Relaxed surfaces of BaTiB2O6 (R-3)

Miller indices refer to the conventional cell with roughly a = 5.0 Å, c = 16.4 Å. A slab's termination, or an adsorbate's site, needn't be the most stable one. Unless it was free, the lattice is the bulk crystal's, which may come from another functional.

A (10-14) slab with H2O added as an adsorbate (B6Ba3H2O19Ti3), relaxed in r2SCAN with the first 19 atoms held:
33
Lattice="5.0391 0 0 0 7.988 0 0 0 23.9458" pbc="T T F"
O 4.917 5.759 6.946
O 1.149 2.07 7.242
O 3.77 2.298 7.506
B 5.035 6.934 7.546
Ba 2.427 4.872 7.603
B 0.031 2.557 7.875
O 1.259 7.457 7.893
Ti 2.497 0.917 7.965
O 3.929 7.659 8.036
O 0.249 3.414 8.93
O 2.309 1.224 9.781
O 3.522 5.118 10.139
O 1.197 5.521 10.366
Ba 0 0 10.723
B 2.557 2.249 10.7
Ti 0 3.994 10.723
B 2.482 5.739 10.746
O 3.842 2.467 11.079
O 1.517 2.87 11.307
O 2.741 6.711 11.709
O 4.81 4.515 12.573
O 1 0.245 13.138
O 3.724 0.649 13.484
Ti 2.533 7.122 13.544
B 0.006 5.432 13.575
B 0.01 0.959 13.826
Ba 2.624 3.172 13.778
O 1.305 5.652 13.974
O 3.955 5.999 14.184
O 0.341 1.926 14.688
H 1.426 0.64 15.478
O 2.007 7.833 15.606
H 1.413 7.147 15.934

A (10-14) slab with H2O added as an adsorbate (B6Ba3H2O19Ti3), relaxed in r2SCAN with the first 19 atoms held:
33
Lattice="5.0391 0 0 0 7.988 0 0 0 23.9458" pbc="T T F"
O 4.917 5.759 6.946
O 1.149 2.07 7.242
O 3.77 2.298 7.506
B 5.035 6.934 7.546
Ba 2.427 4.872 7.603
B 0.031 2.557 7.875
O 1.259 7.457 7.893
Ti 2.497 0.917 7.965
O 3.929 7.659 8.036
O 0.249 3.414 8.93
O 2.309 1.224 9.781
O 3.522 5.118 10.139
O 1.197 5.521 10.366
Ba 0 0 10.723
B 2.557 2.249 10.7
Ti 0 3.994 10.723
B 2.482 5.739 10.746
O 3.842 2.467 11.079
O 1.517 2.87 11.307
O 2.726 6.771 11.657
O 4.803 4.565 12.533
O 4.14 0.324 13.344
Ti 2.676 7.062 13.488
B 5.028 5.438 13.571
O 1.46 0.506 13.68
B 0.168 0.999 13.946
Ba 2.683 3.14 13.872
O 1.276 5.805 13.863
O 3.908 5.834 14.279
O 5.038 2.146 14.602
H 0.848 2.686 15.926
O 1.624 3.077 16.412
H 1.272 3.696 17.054
